Relaxed structures: P-421c Pd4S(001) on P21 HfZrO4(001) [ferroelectric hafnia (100)]

1 cell of Pd4S(001) on 1 of HfZrO4(001), with [100] along [100]; the film is strained by −1.5% and −1.9% in the plane and +2.5% along its normal. The learned potential PET-MAD placed the film on the substrate, for up to three pairs of terminations. DFT then relaxed up to 6 Å on each side of the interface, with the rest of the substrate held and the rest of the film rigid, and the same atoms of each slab alone.

The interface (8 Hf, 32 O, 20 Pd, 5 S and 8 Zr atoms), relaxed in r2SCAN+rVV10:
73
Lattice="5.0394 0 0 0 5.0603 0 0 0 50.4" pbc="T T F"
O 5.006 1.251 7.659
O 2.551 3.938 7.833
Zr 3.819 2.526 8.617
Zr 1.22 0.051 8.767
O 2.286 1.614 9.47
O 4.958 3.786 9.74
O 4.916 1.265 10.263
O 2.312 4.186 10.588
Hf 1.201 2.529 11.194
Hf 3.86 0.02 11.512
O 2.828 1.747 12.088
O 0.189 3.791 12.497
O 0.182 1.266 12.814
O 2.894 4.362 13.3
Zr 3.859 2.51 13.831
Zr 1.175 5.04 14.161
O 2.14 1.832 14.692
O 4.842 3.784 15.235
O 4.833 1.252 15.404
O 2.173 4.335 15.93
Hf 1.164 2.516 16.452
Hf 3.871 5.046 16.787
O 2.862 1.805 17.309
O 0.202 3.782 17.835
O 0.193 1.254 18.004
O 2.895 4.362 18.547
Zr 3.86 2.51 19.078
Zr 1.176 5.04 19.408
O 2.141 1.832 19.938
O 4.843 3.784 20.481
O 4.834 1.252 20.651
O 2.174 4.335 21.177
Hf 1.165 2.516 21.698
Hf 3.872 5.046 22.034
O 2.863 1.805 22.556
O 0.201 3.787 23.05
O 0.181 1.25 23.304
O 2.881 4.332 23.793
Zr 3.857 2.521 24.347
Zr 1.197 5.043 24.658
O 2.198 1.763 25.219
O 4.893 3.788 25.636
O 4.894 1.247 26.043
O 2.241 4.218 26.455
Hf 1.192 2.554 27.032
Hf 3.859 5.052 27.259
O 2.728 1.589 27.857
O 0.045 3.747 28.19
Pd 0.407 0.532 29.46
Pd 3.568 2.552 29.587
Pd 2.868 0.027 30.503
Pd 1.198 2.738 30.778
S 4.283 3.612 31.491
Pd 0.531 0.363 32.282
Pd 3.18 1.866 32.462
Pd 0.613 2.891 33.54
Pd 3.001 4.398 33.461
S 1.781 1.083 34.362
Pd 3.533 2.299 35.264
Pd 5.034 5.005 35.258
Pd 1.01 2.47 36.345
Pd 2.513 4.835 36.343
S 4.28 3.654 37.241
Pd 0.421 0.381 38.115
Pd 3.102 1.865 38.114
Pd 0.558 2.926 39.177
Pd 2.96 4.382 39.174
S 1.752 1.119 40.024
Pd 3.507 2.278 41.044
Pd 5.036 5.035 41.047
Pd 1.031 2.491 41.966
Pd 2.472 4.821 41.965
S 4.269 3.655 42.774

The strained slab of P-421c Pd4S(001) alone (20 Pd and 5 S atoms), relaxed in r2SCAN+rVV10:
25
Lattice="5.0394 0 0 0 5.0603 0 0 0 26.88" pbc="T T F"
Pd 3.499 2.188 6.863
Pd 5.021 4.925 6.864
Pd 1.019 2.32 7.882
Pd 2.462 4.791 7.868
S 4.257 3.555 8.539
Pd 0.396 0.243 9.625
Pd 3.107 1.785 9.622
Pd 0.564 2.794 10.714
Pd 2.943 4.294 10.705
S 1.754 1.014 11.554
Pd 3.521 2.192 12.47
Pd 5.022 4.898 12.465
Pd 2.501 4.728 13.55
Pd 0.998 2.364 13.552
S 4.268 3.547 14.448
Pd 0.409 0.275 15.322
Pd 3.09 1.758 15.321
Pd 0.546 2.82 16.383
Pd 2.948 4.276 16.381
S 1.74 1.012 17.23
Pd 3.496 2.171 18.25
Pd 5.024 4.929 18.254
Pd 1.019 2.384 19.173
Pd 2.46 4.714 19.172
S 4.257 3.548 19.98

The interface (8 Hf, 32 O, 20 Pd, 5 S and 8 Zr atoms), relaxed in r2SCAN+rVV10:
73
Lattice="5.0394 0 0 0 5.0603 0 0 0 50.4" pbc="T T F"
O 0.007 1.216 7.504
O 2.485 3.902 7.693
Hf 1.207 2.496 8.433
Hf 3.809 0.032 8.615
O 2.71 1.572 9.3
O 0.101 3.769 9.541
O 0.096 1.246 10.087
O 2.776 4.206 10.428
Zr 3.832 2.51 11.044
Zr 1.189 0.005 11.335
O 2.172 1.769 11.925
O 4.861 3.786 12.358
O 4.843 1.26 12.662
O 2.172 4.335 13.141
Hf 1.163 2.516 13.663
Hf 3.87 5.046 13.998
O 2.861 1.805 14.52
O 0.201 3.782 15.046
O 0.192 1.254 15.216
O 2.894 4.362 15.758
Zr 3.859 2.51 16.289
Zr 1.175 5.04 16.619
O 2.14 1.832 17.15
O 4.842 3.784 17.692
O 4.833 1.252 17.862
O 2.173 4.335 18.388
Hf 1.164 2.516 18.91
Hf 3.871 5.046 19.245
O 2.862 1.805 19.767
O 0.202 3.782 20.293
O 0.193 1.254 20.462
O 2.895 4.362 21.005
Zr 3.86 2.51 21.536
Zr 1.176 5.04 21.866
O 2.141 1.832 22.396
O 4.845 3.793 22.889
O 4.851 1.249 23.193
O 2.187 4.3 23.633
Hf 1.178 2.54 24.17
Hf 3.85 5.045 24.518
O 2.773 1.72 25.053
O 0.122 3.736 25.455
O 0.046 1.158 25.977
O 2.796 4.241 26.279
Zr 3.782 2.545 26.879
Zr 1.19 4.989 27.16
O 2.2 1.618 27.689
O 0.08 3.567 28.006
Pd 2.676 1.354 29.713
Pd 4.094 3.904 29.773
Pd 0.155 1.34 30.785
Pd 1.567 3.945 30.759
S 3.352 0.122 31.551
Pd 2.208 1.917 32.534
Pd 4.573 3.41 32.557
Pd 4.712 0.878 33.631
Pd 2.069 4.447 33.623
S 0.871 2.659 34.462
Pd 2.638 1.484 35.391
Pd 4.139 3.837 35.386
Pd 0.115 1.312 36.473
Pd 1.618 4.007 36.471
S 3.385 0.128 37.369
Pd 2.207 1.918 38.242
Pd 4.566 3.401 38.243
Pd 4.702 0.856 39.304
Pd 2.065 4.46 39.301
S 0.858 2.663 40.151
Pd 2.613 1.504 41.171
Pd 4.141 3.807 41.175
Pd 0.136 1.291 42.094
Pd 1.577 4.021 42.093
S 3.374 0.128 42.901

The interface (8 Hf, 32 O, 20 Pd, 5 S and 8 Zr atoms), relaxed in r2SCAN+rVV10:
73
Lattice="5.0394 0 0 0 5.0603 0 0 0 50.4" pbc="T T F"
O 5.006 1.251 7.665
O 2.551 3.938 7.84
Zr 3.819 2.526 8.623
Zr 1.22 0.051 8.774
O 2.286 1.614 9.476
O 4.958 3.786 9.746
O 4.916 1.265 10.269
O 2.312 4.186 10.594
Hf 1.201 2.529 11.201
Hf 3.86 0.02 11.518
O 2.828 1.747 12.094
O 0.189 3.791 12.504
O 0.182 1.266 12.82
O 2.894 4.362 13.307
Zr 3.859 2.51 13.837
Zr 1.175 5.04 14.168
O 2.14 1.832 14.698
O 4.842 3.784 15.241
O 4.833 1.252 15.411
O 2.173 4.335 15.936
Hf 1.164 2.516 16.458
Hf 3.871 5.046 16.794
O 2.862 1.805 17.316
O 0.202 3.782 17.841
O 0.193 1.254 18.011
O 2.895 4.362 18.554
Zr 3.86 2.51 19.084
Zr 1.176 5.04 19.414
O 2.141 1.832 19.945
O 4.843 3.784 20.488
O 4.834 1.252 20.657
O 2.174 4.335 21.183
Hf 1.165 2.516 21.705
Hf 3.872 5.046 22.04
O 2.863 1.805 22.562
O 0.201 3.787 23.059
O 0.169 1.25 23.329
O 2.88 4.323 23.788
Zr 3.847 2.529 24.359
Zr 1.19 5.03 24.666
O 2.192 1.75 25.198
O 4.925 3.745 25.662
O 4.926 1.177 26.139
O 2.304 4.182 26.395
Hf 1.247 2.539 27.01
Hf 3.847 4.99 27.344
O 2.689 1.498 27.845
O 0.009 3.611 28.258
Pd 4.16 2.065 29.537
Pd 1.62 4.33 29.5
S 3.081 0.452 30.67
Pd 1.242 1.741 31.23
Pd 4.811 4.296 31.483
Pd 3.793 1.777 32.495
Pd 2.288 4.166 32.507
S 0.5 2.995 33.399
Pd 1.658 1.208 34.249
Pd 4.361 4.763 34.314
Pd 4.182 2.228 35.363
Pd 1.829 3.731 35.361
S 3.009 0.445 36.253
Pd 1.24 1.624 37.148
Pd 4.779 4.33 37.153
Pd 2.272 4.133 38.147
Pd 3.732 1.709 38.444
S 0.551 2.932 39.04
Pd 1.277 0.986 39.891
Pd 4.164 4.319 40.054
Pd 1.72 3.628 41.102
Pd 3.533 1.576 41.36
Pd 0.831 1.224 42.528
Pd 4.591 3.775 42.667
S 2.696 4.997 42.689

The strained slab of P-421c Pd4S(001) alone (20 Pd and 5 S atoms), relaxed in r2SCAN+rVV10:
25
Lattice="5.0394 0 0 0 5.0603 0 0 0 25.92" pbc="T T F"
Pd 4.536 2.252 6.311
Pd 2.123 3.563 6.697
S 3.258 0.491 6.857
Pd 1.42 1.294 7.94
Pd 4.722 4.242 8.107
Pd 3.875 1.678 9.053
Pd 2.274 3.989 9.354
S 0.382 2.987 10.09
Pd 1.655 1.241 10.905
Pd 4.334 4.808 11.007
Pd 4.117 2.266 12.065
Pd 1.764 3.769 12.063
S 2.944 0.483 12.956
Pd 1.175 1.662 13.85
Pd 4.714 4.368 13.856
Pd 2.207 4.17 14.849
Pd 3.667 1.747 15.147
S 0.486 2.97 15.742
Pd 1.212 1.024 16.594
Pd 4.099 4.357 16.757
Pd 1.655 3.666 17.805
Pd 3.468 1.614 18.063
Pd 0.766 1.261 19.231
Pd 4.526 3.813 19.37
S 2.631 5.035 19.391
